Relaxed structures from a DFT study of interstitial H in amorphous Ga-Zn oxide (Ga:Zn = 2:1)

They can include metastable forms and reference structures, such as a clean host or a free molecule. Learned potentials proposed many of the starting structures, and made any amorphous part.

A periodic cell (Ga48HO96Zn24, charge -1), relaxed in HSE06:
169
Lattice="12.7984 0 0 0 12.7984 0 0 0 12.7984" pbc="T T T"
Ga 6.678 0.474 0.072
Ga 12.519 4.792 0.133
O 7.673 9.353 0.086
Ga 8.289 3.277 0.165
O 5.886 6.799 0.168
O 10.475 1.446 0.43
O 6.634 4.237 0.471
O 5.295 11.052 0.748
Ga 9.801 12.55 0.814
Ga 3.504 1.473 0.937
Zn 12.566 7.931 0.853
Zn 9.25 8.577 0.852
O 9.764 4.075 1.016
O 9.022 6.616 1
O 5.39 1.504 1.061
Zn 3 4.767 1.079
Ga 4.508 7.561 1.122
O 12.43 3.26 1.245
Zn 7.171 6.03 1.35
O 7.939 12.601 1.254
Ga 6.547 9.907 1.462
O 2.584 2.925 1.581
O 12.077 6.065 1.576
O 10.913 8.967 1.678
O 2.872 12.757 1.664
Ga 10.767 2.719 1.753
Zn 0.975 12.538 1.763
Ga 6.035 3.066 1.884
O 7.779 2.61 2.122
O 3.802 6.205 2.132
Zn 10.273 5.622 2.216
O 1.042 7.877 2.343
O 5.582 8.557 2.3
Zn 4.088 11.494 2.274
O 10.779 12.144 2.324
O 0.538 10.726 2.453
Ga 1.014 2.876 2.551
Ga 11.514 10.515 2.593
O 0.373 1.218 2.814
O 7.604 10.475 2.872
O 4.821 3.754 3.025
O 3.407 9.845 3.046
Ga 7.223 12.269 2.967
O 6.68 5.781 3.142
Ga 0.428 6.319 3.201
Ga 1.63 9.393 3.165
O 10.34 2.228 3.43
O 0.674 4.455 3.422
O 5.442 12.291 3.449
Ga 4.88 5.707 3.607
Zn 10.436 8.177 3.668
Zn 11.626 0.785 3.84
Ga 8.528 2.306 3.788
O 8.575 7.986 3.885
O 9.565 5.294 3.997
Ga 4.733 8.962 3.986
O 8.119 0.502 4.119
O 11.733 6.901 4.221
Ga 7.988 6.263 4.322
O 11.116 9.86 4.263
Zn 7.657 9.481 4.641
Ga 4.094 3.192 4.691
O 4.581 7.297 4.681
O 2.28 2.962 4.754
O 1.502 6.299 4.809
O 1.703 9.212 4.994
O 2.789 12.441 4.983
Ga 4.596 12.758 5.014
O 5.14 1.76 5.149
O 7.792 3.252 5.11
O 5.797 9.859 5.158
Ga 1.2 4.502 5.33
O 4.405 4.906 5.282
Ga 10.904 5.635 5.256
O 12.703 1.151 5.448
Zn 1.813 1.218 5.632
O 10.496 12.178 5.726
Zn 8.557 12.424 5.753
O 12.105 4.417 5.864
O 7.248 6.396 5.927
Zn 1.971 10.935 5.86
Ga 1.424 7.705 5.98
Ga 11.197 10.474 5.965
Ga 6.747 2.304 6.209
Ga 4.307 6.445 6.345
O 7.96 10.629 6.384
O 0.082 10.713 6.582
Ga 11.581 0.525 6.674
O 10.1 6.517 6.723
O 5.106 12.268 6.706
Ga 6.035 10.681 6.901
O 7.748 0.907 6.963
O 1.849 4.623 7.136
O 2.856 7.299 7.088
O 10.471 1.853 7.26
Ga 8.309 6.31 7.338
O 0.152 7.55 7.291
O 10.327 9.478 7.254
O 2.753 1.698 7.358
Zn 11.46 3.467 7.353
O 5.66 2.906 7.513
Ga 11.199 7.843 7.561
Zn 4.593 1.198 7.755
O 4.981 9.329 7.832
O 2.355 10.891 7.835
O 5.34 6.282 7.883
O 12.521 12.776 8.108
Ga 9.09 1.105 8.207
Ga 2.065 3.15 8.174
Ga 8.704 10.699 8.204
Ga 0.593 11.161 8.311
Zn 1.824 6.26 8.401
O 7.825 7.8 8.439
Zn 5.969 4.488 8.549
O 7.953 4.934 8.482
Ga 5.918 7.878 8.588
O 6.865 11.127 8.609
O 0.207 2.84 8.676
O 9.664 12.215 8.702
Ga 3.574 10.066 8.876
O 10.75 4.326 9.008
O 10.841 7.557 9.339
Ga 0.156 1.131 9.432
O 8.558 2.269 9.465
O 5.339 0.894 9.581
Ga 9.058 4.017 9.604
Ga 9.172 8.142 9.737
O 1.694 0.367 9.897
O 2.638 3.464 9.895
Ga 12.31 4.158 9.928
O 0.612 5.612 9.863
O 8.996 9.931 9.905
O 12.664 10.64 9.918
Ga 5.852 11.955 9.9
O 2.486 9.01 9.993
O 3.139 6.314 10.069
Zn 6.838 2.024 10.242
O 5.627 3.537 10.322
O 5.467 8.183 10.34
O 4.381 10.96 10.277
Zn 10.892 11.816 10.357
O 11.545 0.877 10.564
Zn 4.05 2.288 10.557
Zn 12.285 7.089 10.607
H 6.452 5.859 10.744
Ga 3.684 7.831 10.845
Ga 2.44 4.932 11.048
Ga 1.081 9.795 11.057
O 8.72 7.352 11.299
O 8.768 4.391 11.405
O 6.844 12.09 11.445
O 12.386 3.347 11.541
Zn 8.289 10.791 11.546
Ga 1.948 0.01 11.632
Ga 5.677 4.865 11.685
Zn 6.844 7.821 11.663
O 11.344 5.83 11.82
O 0.17 8.421 11.841
O 3.414 1.113 11.948
O 2.081 10.999 12.043
O 7.582 1.856 12.077
Ga 9.56 5.895 12.115
O 9.986 11.508 12.131
Ga 12.031 1.634 12.18
O 3.953 4.57 12.187
Zn 3.992 10.491 12.188
O 1.476 5.238 12.622
O 3.67 8.485 12.573
O 0.561 0.523 12.752

A periodic cell (Ga48HO96Zn24, charge -1), relaxed in r2SCAN:
169
Lattice="12.7984 0 0 0 12.7984 0 0 0 12.7984" pbc="T T T"
Ga 6.614 0.522 0.025
O 0.459 0.389 0.106
Ga 8.266 3.344 0.052
Ga 12.534 4.651 0.167
O 10.365 1.381 0.4
O 7.749 9.229 0.368
O 6.615 4.273 0.454
Zn 12.574 7.867 0.839
O 5.3 11.062 0.769
Ga 9.67 12.47 0.76
O 9.061 6.542 0.934
Ga 3.489 1.434 0.977
O 9.777 3.997 0.977
Ga 4.601 7.53 1.036
O 5.36 1.475 1.119
Zn 3.042 4.603 1.223
Zn 7.199 6.012 1.215
O 7.842 12.644 1.243
O 12.378 3.083 1.266
Zn 9.128 8.482 1.423
Ga 6.547 9.943 1.53
O 12.105 5.972 1.555
O 2.498 2.802 1.705
O 11.016 8.865 1.7
Ga 10.67 2.597 1.763
Ga 6.018 3.081 1.809
O 2.793 12.762 1.796
O 3.894 6.159 2.024
Zn 0.909 12.523 1.965
O 7.758 2.644 2.117
Zn 10.283 5.525 2.139
O 10.699 12.055 2.192
O 1.107 7.796 2.301
O 5.621 8.492 2.278
Zn 4.065 11.497 2.252
Ga 11.504 10.497 2.508
O 0.544 10.668 2.472
Ga 0.922 2.759 2.626
O 7.567 10.562 2.947
O 4.798 3.778 2.974
O 3.435 9.836 3.028
Ga 7.169 12.357 2.967
O 0.273 1.133 3.073
O 6.72 5.843 3.052
Ga 1.665 9.337 3.112
Ga 0.482 6.244 3.162
O 0.562 4.369 3.442
O 5.386 12.334 3.448
O 10.296 2.282 3.501
O 8.693 8.083 3.494
Ga 4.929 5.712 3.563
Zn 10.618 8.143 3.683
Ga 8.461 2.396 3.793
O 9.614 5.371 3.959
Ga 4.768 8.952 3.956
O 8.075 0.59 4.122
Zn 11.569 0.98 4.213
Ga 8.06 6.4 4.153
O 11.043 9.919 4.209
O 11.888 6.908 4.269
Ga 4.077 3.209 4.636
O 4.523 7.284 4.626
Zn 7.738 9.465 4.608
O 2.279 2.923 4.764
O 1.612 6.193 4.753
O 1.744 9.173 4.955
O 2.757 12.471 5.01
Ga 4.568 12.796 5.01
O 7.732 3.398 5.093
O 5.85 9.829 5.129
O 5.109 1.804 5.203
Ga 10.948 5.659 5.242
Ga 1.164 4.416 5.306
O 4.502 4.891 5.262
O 10.617 12.355 5.621
Zn 1.789 1.205 5.727
O 7.45 6.931 5.742
Zn 8.614 12.499 5.708
O 12.693 1.463 5.789
Zn 2.042 10.899 5.819
O 12.109 4.448 5.907
Ga 1.488 7.644 5.878
Ga 11.252 10.586 5.857
Ga 6.728 2.407 6.198
Ga 4.287 6.44 6.294
O 8.029 10.684 6.295
O 0.142 10.78 6.474
O 10.18 6.634 6.645
O 5.105 12.286 6.691
Ga 6.079 10.72 6.84
Ga 11.557 0.571 6.891
O 7.7 0.966 6.881
O 1.805 4.531 7.11
O 2.822 7.188 7.112
O 10.428 9.565 7.148
Ga 8.384 6.52 7.214
O 0.196 7.503 7.205
O 10.418 1.922 7.348
Zn 11.508 3.467 7.389
O 2.764 1.634 7.454
Ga 11.261 7.934 7.51
O 5.709 2.971 7.587
Zn 4.662 1.259 7.689
O 5.483 6.372 7.69
O 5.044 9.351 7.764
O 2.393 10.775 7.806
Ga 8.765 10.748 8.106
Ga 8.946 1.226 8.201
Ga 2.033 3.107 8.206
Zn 1.452 6.175 8.158
O 12.601 12.698 8.203
O 8.055 5.074 8.265
Ga 0.614 11.023 8.252
Zn 6.059 4.662 8.443
O 7.943 7.992 8.359
Ga 6.038 7.942 8.485
O 6.923 11.199 8.544
O 9.672 12.346 8.503
O 0.203 2.799 8.765
Ga 3.624 9.953 8.848
O 10.763 4.344 9.031
O 10.94 7.577 9.284
O 8.356 2.407 9.412
Ga 0.148 1.083 9.534
Ga 8.996 4.124 9.525
O 5.25 0.956 9.597
Ga 9.292 8.274 9.713
O 9.4 10.088 9.738
O 0.727 5.566 9.847
O 0.026 10.419 9.843
O 2.754 3.317 9.898
O 2.605 8.756 9.935
Ga 5.88 11.983 9.864
Ga 12.282 4.176 10.014
O 1.741 0.488 10.132
O 5.521 7.912 10.213
O 4.404 10.938 10.208
Zn 3.484 1.556 10.335
Zn 6.58 2.326 10.257
O 6.073 4.2 10.312
Zn 10.593 11.793 10.299
O 11.535 0.719 10.628
Zn 12.335 7.041 10.568
H 7.107 9.591 10.765
O 3.758 5.917 10.875
Ga 3.823 7.705 10.879
Ga 1.193 9.596 10.996
O 8.749 7.336 11.152
Ga 2.567 4.564 11.255
O 8.816 4.452 11.352
O 6.788 12.141 11.431
Zn 8.121 10.615 11.531
O 12.45 3.22 11.556
Zn 6.949 8.09 11.606
O 11.427 5.7 11.736
Ga 5.353 4.962 11.791
O 0.282 8.262 11.84
Ga 1.839 12.605 11.848
O 7.448 1.948 12.016
Ga 9.627 5.966 12.018
O 2.116 10.809 12.034
O 3.432 0.748 12.08
Zn 4.095 10.515 12.139
O 9.752 11.478 12.05
Ga 11.976 1.531 12.246
O 3.978 3.884 12.438
O 3.81 8.536 12.542
O 1.52 5.045 12.705
O 5.904 6.691 12.69

A periodic cell (Ga48HO96Zn24, charge -1), relaxed in HSE06:
169
Lattice="12.7984 0 0 0 12.7984 0 0 0 12.7984" pbc="T T T"
Ga 6.638 0.558 0.041
Ga 8.266 3.376 0.016
O 0.465 0.4 0.115
Ga 12.531 4.661 0.154
O 10.369 1.372 0.409
O 7.739 9.227 0.385
O 6.621 4.271 0.451
Zn 12.588 7.866 0.839
O 5.28 11.018 0.796
Ga 9.666 12.469 0.763
O 9.056 6.545 0.917
Ga 3.489 1.426 0.979
O 9.757 3.99 0.971
Ga 4.603 7.52 1.037
O 5.359 1.494 1.098
Zn 3.041 4.601 1.214
Zn 7.198 6.008 1.213
O 12.353 3.086 1.251
O 7.838 12.638 1.254
Zn 9.136 8.483 1.426
O 12.11 5.965 1.549
Ga 6.537 9.925 1.552
O 2.503 2.797 1.699
O 11.025 8.864 1.69
Ga 10.645 2.595 1.758
Ga 6.026 3.084 1.808
O 2.807 12.767 1.816
O 3.9 6.153 2.023
Zn 0.923 12.528 1.976
O 7.749 2.629 2.128
Zn 10.281 5.527 2.115
O 10.699 12.025 2.167
O 1.109 7.792 2.314
O 5.609 8.477 2.287
Zn 4.065 11.49 2.273
O 0.565 10.66 2.449
Ga 11.528 10.49 2.487
Ga 0.912 2.765 2.584
O 4.807 3.78 2.969
O 7.546 10.546 2.97
Ga 7.174 12.34 2.976
O 0.277 1.151 3.068
O 6.725 5.854 3.053
Ga 1.663 9.333 3.123
O 3.431 9.831 3.061
Ga 0.479 6.239 3.159
O 0.598 4.368 3.417
O 10.289 2.279 3.495
O 8.715 8.088 3.487
O 5.395 12.343 3.451
Ga 4.936 5.713 3.556
Zn 10.64 8.164 3.693
Ga 8.455 2.374 3.793
O 9.611 5.368 3.938
Ga 4.767 8.944 3.964
O 8.087 0.567 4.123
Ga 8.075 6.409 4.137
Zn 11.595 1.041 4.239
O 11.117 9.925 4.193
O 11.874 6.88 4.254
Ga 4.081 3.219 4.626
O 4.528 7.277 4.625
Zn 7.723 9.433 4.638
O 2.293 2.929 4.784
O 1.605 6.182 4.75
Ga 4.572 0.011 5.003
O 1.725 9.166 4.964
O 2.772 12.471 5.012
O 7.739 3.383 5.089
O 5.841 9.816 5.146
O 5.109 1.815 5.191
Ga 10.944 5.628 5.221
Ga 1.165 4.408 5.295
O 4.514 4.893 5.252
Zn 1.813 1.209 5.729
O 7.494 6.98 5.721
O 10.611 12.321 5.66
Zn 8.624 12.491 5.719
O 12.709 1.423 5.814
Zn 2.056 10.897 5.826
O 12.102 4.403 5.863
Ga 1.507 7.627 5.875
Ga 11.287 10.562 5.856
Ga 6.72 2.409 6.184
Ga 4.303 6.434 6.287
O 8.002 10.692 6.356
O 0.164 10.846 6.474
O 10.195 6.57 6.647
O 5.107 12.301 6.678
Ga 6.05 10.728 6.846
Ga 11.565 0.535 6.9
O 7.704 0.983 6.866
O 1.78 4.512 7.11
O 2.838 7.167 7.1
O 10.482 9.482 7.074
Ga 8.396 6.529 7.2
O 0.216 7.461 7.191
O 10.435 1.905 7.33
Zn 11.517 3.457 7.381
O 2.763 1.633 7.472
Ga 11.283 7.886 7.485
O 5.713 2.972 7.577
Zn 4.663 1.265 7.696
O 5.506 6.376 7.67
O 5.052 9.355 7.786
O 2.411 10.778 7.811
Zn 1.454 6.158 8.15
Ga 8.939 1.279 8.178
Ga 2.022 3.101 8.211
O 8.063 5.085 8.248
Ga 8.653 10.835 8.169
Ga 0.63 11.021 8.256
O 12.536 12.662 8.261
Zn 6.075 4.662 8.436
O 7.946 7.979 8.356
Ga 6.048 7.937 8.483
O 6.847 11.25 8.572
O 9.593 12.397 8.558
O 0.199 2.781 8.77
Ga 3.628 9.955 8.861
O 10.773 4.331 9.025
O 10.943 7.571 9.264
O 8.354 2.444 9.396
Ga 0.128 1.075 9.548
Ga 9.005 4.152 9.512
O 5.226 0.981 9.616
Ga 9.31 8.298 9.675
O 9.385 10.105 9.695
O 0.721 5.558 9.843
O 0.08 10.355 9.819
O 2.732 3.323 9.902
O 2.637 8.747 9.942
Ga 5.83 12.015 9.908
Ga 12.29 4.166 10.007
O 1.718 0.482 10.141
O 5.541 7.894 10.209
O 4.381 10.941 10.23
Zn 3.451 1.561 10.348
Zn 6.583 2.343 10.251
O 6.074 4.214 10.311
Zn 10.5 11.883 10.313
Zn 12.332 7.042 10.56
O 11.529 0.744 10.66
H 7.092 9.606 10.75
O 3.76 5.916 10.867
Ga 3.848 7.699 10.879
Ga 1.217 9.572 10.999
O 8.78 7.384 11.138
O 8.816 4.493 11.334
Ga 2.57 4.572 11.253
O 6.747 12.16 11.466
O 12.442 3.231 11.556
Zn 6.969 8.086 11.6
Zn 8.072 10.624 11.572
O 11.421 5.712 11.74
Ga 5.35 4.972 11.783
O 0.302 8.244 11.839
Ga 1.824 12.594 11.85
O 7.473 1.96 12.006
Ga 9.629 6.003 11.999
O 2.104 10.804 12.044
O 9.707 11.492 12.047
O 3.402 0.751 12.088
Zn 4.077 10.498 12.16
Ga 11.985 1.549 12.271
O 3.981 3.899 12.428
O 3.813 8.515 12.541
O 1.519 5.033 12.699
O 5.902 6.685 12.689

A periodic cell (Ga48HO96Zn24, charge -1), relaxed in r2SCAN:
169
Lattice="12.7984 0 0 0 12.7984 0 0 0 12.7984" pbc="T T T"
Ga 6.597 0.447 0.021
O 0.475 0.386 0.11
Ga 8.305 3.216 0.117
Ga 12.654 4.694 0.177
Zn 9.735 8.64 0.293
O 10.388 1.513 0.456
O 6.682 4.251 0.462
O 9.117 6.674 0.798
O 5.401 11.087 0.761
Ga 9.73 12.59 0.828
Zn 12.62 7.948 0.882
Ga 3.503 1.443 0.976
O 9.77 4.121 1.035
Ga 4.643 7.518 1.008
O 5.376 1.467 1.104
Zn 3.074 4.621 1.177
Zn 7.301 6.024 1.237
O 7.871 12.598 1.215
O 12.447 3.114 1.251
Ga 6.67 9.869 1.402
O 12.118 6.03 1.511
O 2.516 2.827 1.689
O 11.002 8.931 1.735
Ga 10.732 2.755 1.817
Ga 6.058 3.062 1.807
O 2.843 12.758 1.803
O 7.811 2.551 2.032
O 3.932 6.163 2.01
Zn 0.952 12.539 1.971
Zn 10.275 5.702 2.171
O 5.699 8.483 2.207
Zn 4.127 11.484 2.234
O 1.121 7.837 2.337
O 10.753 12.13 2.261
O 0.537 10.709 2.547
Ga 11.494 10.531 2.611
Ga 1 2.79 2.721
O 7.631 10.467 2.858
Ga 7.197 12.254 2.936
O 4.831 3.755 2.964
O 6.752 5.8 3.043
O 3.47 9.801 2.963
O 0.305 1.157 3.065
Ga 1.686 9.377 3.136
Ga 0.411 6.31 3.175
O 0.497 4.417 3.441
O 10.336 2.269 3.504
Ga 4.961 5.703 3.547
O 5.426 12.333 3.452
Zn 10.367 8.185 3.588
Ga 8.499 2.274 3.726
Ga 4.82 8.948 3.895
O 9.644 5.332 3.968
O 8.161 0.474 4.058
Zn 11.565 0.881 4.147
O 8.563 7.93 4.063
O 11.767 6.995 4.192
Ga 7.999 6.164 4.342
O 10.948 9.907 4.265
Ga 4.037 3.215 4.6
O 4.638 7.291 4.624
Zn 7.713 9.516 4.646
O 2.216 2.946 4.664
O 1.514 6.262 4.763
O 7.685 3.324 4.917
Ga 4.572 -0.001 5.003
O 1.753 9.236 4.976
O 2.757 12.482 4.988
O 5.817 9.89 5.087
O 5.054 1.826 5.229
O 4.4 4.91 5.219
Ga 1.103 4.474 5.297
Ga 10.918 5.772 5.278
Zn 1.8 1.228 5.693
O 10.589 12.341 5.659
Zn 8.581 12.458 5.729
O 12.696 1.424 5.762
O 12.061 4.518 5.937
Ga 1.429 7.713 5.891
Ga 11.161 10.555 5.926
Zn 1.989 10.958 5.854
O 7.347 6.013 5.985
Ga 6.728 2.465 6.149
Ga 4.275 6.45 6.288
O 7.989 10.692 6.305
O 0.065 10.796 6.514
O 10.169 6.717 6.743
O 5.105 12.329 6.695
O 7.682 0.997 6.818
Ga 6.037 10.737 6.822
Ga 11.595 0.54 6.879
O 1.795 4.553 7.067
O 2.789 7.215 7.064
O 0.15 7.545 7.233
Ga 8.371 6.652 7.301
O 10.383 9.616 7.33
O 2.784 1.693 7.394
O 10.442 1.846 7.432
Zn 11.5 3.433 7.37
Zn 4.687 1.359 7.648
O 5.774 3.081 7.557
Ga 11.227 7.971 7.69
O 4.892 9.403 7.679
O 5.333 6.434 7.804
O 2.325 10.873 7.822
O 7.757 8.307 7.925
Zn 1.454 6.201 8.123
Ga 8.905 1.138 8.17
Ga 2.046 3.144 8.182
Ga 8.645 10.373 8.175
Ga 0.544 11.015 8.299
O 12.469 12.668 8.32
Ga 5.99 8.072 8.383
Zn 6.11 4.765 8.463
O 6.833 11.088 8.561
O 9.444 12.221 8.648
O 0.226 2.822 8.734
O 8.111 5.457 8.721
Ga 3.568 10.031 8.825
O 10.799 4.327 9.029
O 8.317 2.424 9.294
Ga 9.043 4.075 9.541
O 11.15 7.699 9.498
O 5.253 1.001 9.561
Ga 0.136 1.138 9.551
O 2.82 3.374 9.845
Ga 5.827 12.016 9.79
O 0.857 5.524 9.851
O 2.686 8.759 9.928
O 0.093 10.314 9.88
Ga 12.312 4.189 10.037
H 8.405 6.453 10.008
O 9.007 9.873 9.955
O 1.733 0.534 10.131
O 5.684 8.172 10.2
O 4.343 11.011 10.195
Zn 3.488 1.615 10.344
Zn 6.603 2.334 10.26
O 6.131 4.204 10.319
Zn 10.368 12.25 10.342
O 11.519 0.958 10.685
Zn 12.571 6.993 10.661
Ga 10.094 8.593 10.725
O 3.881 5.981 10.844
Ga 3.973 7.771 10.841
O 8.658 6.943 10.851
Ga 1.3 9.581 11.026
Ga 2.607 4.667 11.174
O 8.946 4.229 11.394
O 6.747 12.076 11.377
Zn 7.03 7.893 11.544
Zn 8.169 10.781 11.491
O 12.674 3.252 11.559
O 11.505 5.603 11.671
Ga 5.412 4.928 11.811
Ga 1.851 12.62 11.833
O 0.486 8.223 11.923
O 7.457 1.861 11.997
O 3.446 0.768 12.07
Ga 9.705 5.753 12.064
Zn 4.147 10.569 12.142
O 2.166 10.836 12.065
O 9.816 11.641 12.077
Ga 12.065 1.653 12.344
O 3.986 3.901 12.386
O 3.929 8.575 12.512
O 1.608 5.163 12.676
O 5.954 6.644 12.688
O 7.724 9.276 12.79

A periodic cell (Ga48HO96Zn24, charge -1), relaxed in HSE06:
169
Lattice="12.7984 0 0 0 12.7984 0 0 0 12.7984" pbc="T T T"
Ga 6.615 0.471 0.016
O 0.476 0.393 0.112
Ga 8.3 3.234 0.113
Ga 12.643 4.692 0.174
Zn 9.724 8.636 0.299
O 10.399 1.491 0.449
O 6.68 4.252 0.466
O 9.112 6.658 0.792
O 5.379 11.059 0.768
Ga 9.727 12.573 0.811
Zn 12.627 7.942 0.889
Ga 3.502 1.433 0.982
O 9.766 4.097 1.036
Ga 4.638 7.509 1.008
O 5.375 1.47 1.089
Zn 3.07 4.619 1.179
Zn 7.294 6.022 1.241
O 7.868 12.596 1.208
O 12.44 3.117 1.257
Ga 6.652 9.859 1.398
O 12.124 6.02 1.514
O 2.531 2.821 1.703
O 11.001 8.919 1.736
Ga 10.727 2.731 1.801
Ga 6.055 3.059 1.802
O 2.839 12.751 1.799
O 7.802 2.543 2.023
O 3.936 6.158 2.014
Zn 0.945 12.54 1.978
Zn 10.279 5.681 2.157
O 5.684 8.478 2.206
Zn 4.123 11.479 2.245
O 10.751 12.094 2.217
O 1.124 7.833 2.347
O 0.539 10.699 2.536
Ga 11.5 10.52 2.597
Ga 0.995 2.798 2.696
O 7.605 10.463 2.851
Ga 7.188 12.248 2.925
O 4.847 3.755 2.97
O 3.466 9.8 2.986
O 0.317 1.171 3.075
O 6.753 5.82 3.05
Ga 1.684 9.374 3.141
Ga 0.409 6.309 3.18
O 0.532 4.421 3.434
O 10.328 2.26 3.488
Ga 4.965 5.706 3.549
O 5.424 12.342 3.452
Zn 10.375 8.201 3.611
Ga 8.494 2.255 3.71
Ga 4.819 8.944 3.899
O 8.158 0.459 4.045
O 9.648 5.348 3.962
O 8.57 7.939 4.082
Zn 11.601 0.964 4.197
O 11.764 6.987 4.189
Ga 8.007 6.175 4.341
O 10.976 9.919 4.264
Ga 4.044 3.224 4.601
O 4.636 7.291 4.625
Zn 7.702 9.521 4.647
O 2.23 2.957 4.689
O 1.5 6.263 4.772
O 7.691 3.303 4.9
Ga 4.578 0.008 5.004
O 1.733 9.238 4.978
O 2.768 12.487 5.012
O 5.81 9.884 5.094
O 5.054 1.833 5.231
O 4.398 4.918 5.213
Ga 1.107 4.474 5.296
Ga 10.918 5.77 5.276
Zn 1.822 1.244 5.71
O 10.598 12.341 5.676
Zn 8.593 12.462 5.723
O 12.71 1.42 5.802
O 12.055 4.505 5.918
Ga 1.426 7.715 5.891
Ga 11.175 10.562 5.926
Zn 1.995 10.955 5.863
O 7.374 5.994 5.984
Ga 6.738 2.464 6.139
Ga 4.268 6.453 6.284
O 7.982 10.7 6.311
O 0.07 10.809 6.526
O 10.174 6.713 6.743
O 5.123 12.337 6.686
O 7.705 1.011 6.806
Ga 6.04 10.743 6.827
Ga 11.597 0.526 6.899
O 1.777 4.55 7.074
O 2.784 7.212 7.057
O 0.143 7.552 7.225
Ga 8.376 6.648 7.302
O 10.384 9.617 7.314
O 2.792 1.707 7.422
O 10.454 1.842 7.437
Zn 11.506 3.434 7.371
O 5.795 3.077 7.55
Zn 4.699 1.366 7.647
Ga 11.221 7.975 7.683
O 4.901 9.413 7.692
O 5.334 6.437 7.789
O 2.33 10.867 7.833
O 7.75 8.294 7.919
Zn 1.432 6.203 8.111
Ga 8.913 1.148 8.164
Ga 2.045 3.155 8.194
Ga 8.646 10.399 8.171
Ga 0.554 11.014 8.305
O 12.473 12.661 8.334
Ga 5.989 8.068 8.378
Zn 6.122 4.768 8.453
O 6.832 11.108 8.564
O 9.444 12.231 8.642
O 0.231 2.818 8.746
O 8.121 5.452 8.72
Ga 3.574 10.032 8.834
O 10.804 4.318 9.035
O 8.329 2.426 9.293
Ga 9.052 4.075 9.543
O 11.145 7.715 9.489
O 5.251 1.003 9.566
Ga 0.144 1.135 9.551
O 0.833 5.529 9.842
Ga 5.825 12.023 9.798
O 2.803 3.373 9.861
O 2.692 8.767 9.938
O 9.001 9.881 9.941
O 0.101 10.306 9.877
Ga 12.318 4.184 10.036
H 8.401 6.451 10.003
O 1.728 0.524 10.139
Zn 6.608 2.345 10.248
O 5.675 8.161 10.192
O 4.351 11.009 10.198
Zn 3.474 1.601 10.337
O 6.122 4.21 10.316
Zn 10.376 12.245 10.333
O 11.531 0.947 10.681
Zn 12.555 6.994 10.66
Ga 10.087 8.605 10.71
O 3.875 5.981 10.844
O 8.651 6.945 10.838
Ga 3.971 7.765 10.84
Ga 1.296 9.578 11.029
Ga 2.62 4.661 11.187
O 8.943 4.245 11.393
O 6.736 12.087 11.386
Zn 7.022 7.887 11.538
Zn 8.156 10.779 11.49
O 12.638 3.253 11.566
O 11.496 5.612 11.681
Ga 5.413 4.933 11.808
Ga 1.848 12.62 11.842
O 0.473 8.227 11.921
O 7.464 1.878 11.992
Ga 9.699 5.773 12.047
O 3.423 0.784 12.076
Zn 4.136 10.552 12.141
O 2.159 10.837 12.058
O 9.802 11.639 12.057
Ga 12.061 1.641 12.334
O 3.995 3.916 12.392
O 3.924 8.556 12.511
O 1.6 5.137 12.671
O 5.95 6.639 12.687
O 7.708 9.274 12.787
